Relaxed structures: I41/amd Sn(100) on Fm-3m Ir(110)

5 cells of Sn(100) on 9 of Ir(110), with [011] along [1-11]; the film is strained by +3.9% and −3.2% in the plane and −0.2% along its normal. The learned potential PET-MAD placed the film on the substrate, for up to three pairs of terminations. DFT then relaxed up to 6 Å on each side of the interface, with the rest of the substrate held and the rest of the film rigid, and the same atoms of each slab alone.

The interface (Ir81Sn40), relaxed in r2SCAN+rVV10:
121
Lattice="-5.4201 3.8326 0 -8.1302 -11.4978 0 0 0 34.56" pbc="T T F"
Ir -13.546 -7.667 6.642
Ir -10.835 -7.667 6.642
Ir -8.125 -7.667 6.642
Ir -10.835 -3.834 6.642
Ir -8.125 -3.834 6.642
Ir -5.415 -3.834 6.642
Ir -8.125 -0.001 6.642
Ir -5.415 -0.001 6.642
Ir -2.705 -0.001 6.642
Ir -9.481 -9.582 7.841
Ir -12.191 -5.75 7.841
Ir -9.481 -5.75 7.841
Ir -6.771 -5.75 7.841
Ir -9.481 -1.917 7.841
Ir -6.771 -1.917 7.841
Ir -4.061 -1.917 7.841
Ir -6.771 1.916 7.841
Ir -4.061 1.916 7.841
Ir -10.838 -7.666 9.24
Ir -8.129 -7.666 9.24
Ir -10.839 -3.833 9.24
Ir -8.129 -3.833 9.24
Ir -5.418 -3.833 9.24
Ir -8.129 0 9.24
Ir -5.418 0 9.24
Ir -2.708 0 9.24
Ir -5.418 3.832 9.24
Ir -9.485 -9.582 10.62
Ir -6.775 -9.582 10.62
Ir -9.485 -5.75 10.62
Ir -6.775 -5.75 10.62
Ir -4.065 -5.749 10.62
Ir -6.775 -1.917 10.62
Ir -4.065 -1.917 10.62
Ir -1.355 -1.917 10.62
Ir -4.065 1.916 10.62
Ir -10.84 -7.665 11.94
Ir -8.13 -7.665 11.94
Ir -5.42 -7.665 11.94
Ir -8.13 -3.833 11.94
Ir -5.42 -3.833 11.94
Ir -2.71 -3.833 11.94
Ir -5.42 0 11.94
Ir -2.71 0 11.94
Ir 0 0 11.94
Ir -9.481 -9.584 13.284
Ir -12.192 -5.747 13.297
Ir -9.482 -5.741 13.287
Ir -6.774 -5.737 13.304
Ir -4.067 -5.743 13.299
Ir -6.776 -1.916 13.3
Ir -4.068 -1.923 13.305
Ir -6.778 1.91 13.288
Ir -4.064 1.911 13.291
Ir -10.836 -7.662 14.656
Ir -8.12 -7.662 14.66
Ir -5.418 -7.657 14.673
Ir -8.127 -3.816 14.688
Ir -5.422 -3.824 14.718
Ir -2.719 -3.837 14.695
Ir -5.424 -0.005 14.677
Ir -2.715 -0.008 14.667
Ir -5.415 3.824 14.661
Ir -9.48 -9.585 15.959
Ir -12.194 -5.761 15.992
Ir -9.474 -5.754 15.977
Ir -6.779 -5.748 16.026
Ir -4.084 -5.736 16.024
Ir -6.769 -1.913 16.023
Ir -4.066 -1.905 16.031
Ir -1.354 -1.908 15.979
Ir -4.052 1.92 15.985
Ir -13.523 -7.65 17.345
Ir -10.833 -7.71 17.341
Ir -8.14 -7.68 17.337
Ir -10.865 -3.88 17.334
Ir -8.15 -3.825 17.389
Ir -2.704 -3.808 17.402
Ir -2.68 0.015 17.351
Ir -5.396 0.06 17.351
Ir -5.431 -3.821 17.485
Sn -9.665 -5.82 18.836
Sn -9.404 -9.598 18.852
Sn -6.664 1.995 18.866
Sn -4.234 -5.974 18.979
Sn -6.64 -1.65 18.978
Sn -12.152 -7.866 19.638
Sn -6.844 -7.707 19.64
Sn -6.978 -4.696 19.609
Sn -3.952 -2.956 19.621
Sn -3.982 0.219 19.622
Sn -10.637 -6.031 21.737
Sn -8.664 -9.957 21.771
Sn -6.384 2.257 21.952
Sn -6.79 -0.839 22.075
Sn -10.225 -3.064 22.277
Sn -7.856 -7.022 22.414
Sn -4.277 -3.908 22.391
Sn -7.309 -3.813 22.368
Sn -3.791 -0.72 22.423
Sn -3.362 2.369 22.386
Sn -8.647 -11.1 25.243
Sn -8.105 -8.034 25.243
Sn -11.13 -7.94 25.247
Sn -4.626 -5.641 25.247
Sn -7.563 -4.967 25.243
Sn -10.588 -4.874 25.247
Sn -4.084 -2.574 25.247
Sn -7.021 -1.901 25.243
Sn -3.542 0.492 25.247
Sn -6.479 1.165 25.243
Sn -8.407 -9.744 27.993
Sn -7.865 -6.678 27.993
Sn -10.838 -6.241 27.995
Sn -4.334 -3.941 27.995
Sn -7.323 -3.612 27.993
Sn -10.296 -3.175 27.995
Sn -3.792 -0.875 27.995
Sn -6.781 -0.546 27.993
Sn -3.25 2.191 27.995
Sn -6.239 2.52 27.993

The strained slab of I41/amd Sn(100) alone (Sn40), relaxed in r2SCAN+rVV10:
40
Lattice="-5.4201 3.8326 0 -8.1302 -11.4978 0 0 0 21.6" pbc="T T F"
Sn -8.101 -8.152 6.57
Sn -11.09 -7.776 6.566
Sn -4.581 -5.475 6.573
Sn -7.561 -5.089 6.567
Sn -10.542 -4.711 6.575
Sn -4.04 -2.409 6.573
Sn -7.021 -2.022 6.568
Sn -0.518 0.279 6.574
Sn -3.5 0.658 6.567
Sn -6.479 1.043 6.57
Sn -8.385 -9.742 9.309
Sn -7.841 -6.676 9.307
Sn -10.803 -6.177 9.309
Sn -4.299 -3.878 9.309
Sn -7.299 -3.611 9.306
Sn -10.261 -3.111 9.31
Sn -3.759 -0.809 9.307
Sn -6.759 -0.544 9.307
Sn -3.217 2.257 9.305
Sn -6.216 2.522 9.309
Sn -8.627 -11.09 12.282
Sn -8.085 -8.024 12.282
Sn -11.11 -7.93 12.286
Sn -4.606 -5.631 12.286
Sn -7.543 -4.958 12.282
Sn -10.568 -4.864 12.286
Sn -4.064 -2.565 12.286
Sn -7.001 -1.891 12.282
Sn -3.522 0.501 12.286
Sn -6.459 1.175 12.282
Sn -8.387 -9.734 15.032
Sn -7.845 -6.668 15.032
Sn -10.818 -6.231 15.034
Sn -4.314 -3.931 15.034
Sn -7.303 -3.602 15.032
Sn -10.276 -3.165 15.034
Sn -3.772 -0.865 15.034
Sn -6.761 -0.536 15.032
Sn -3.23 2.201 15.034
Sn -6.219 2.53 15.032
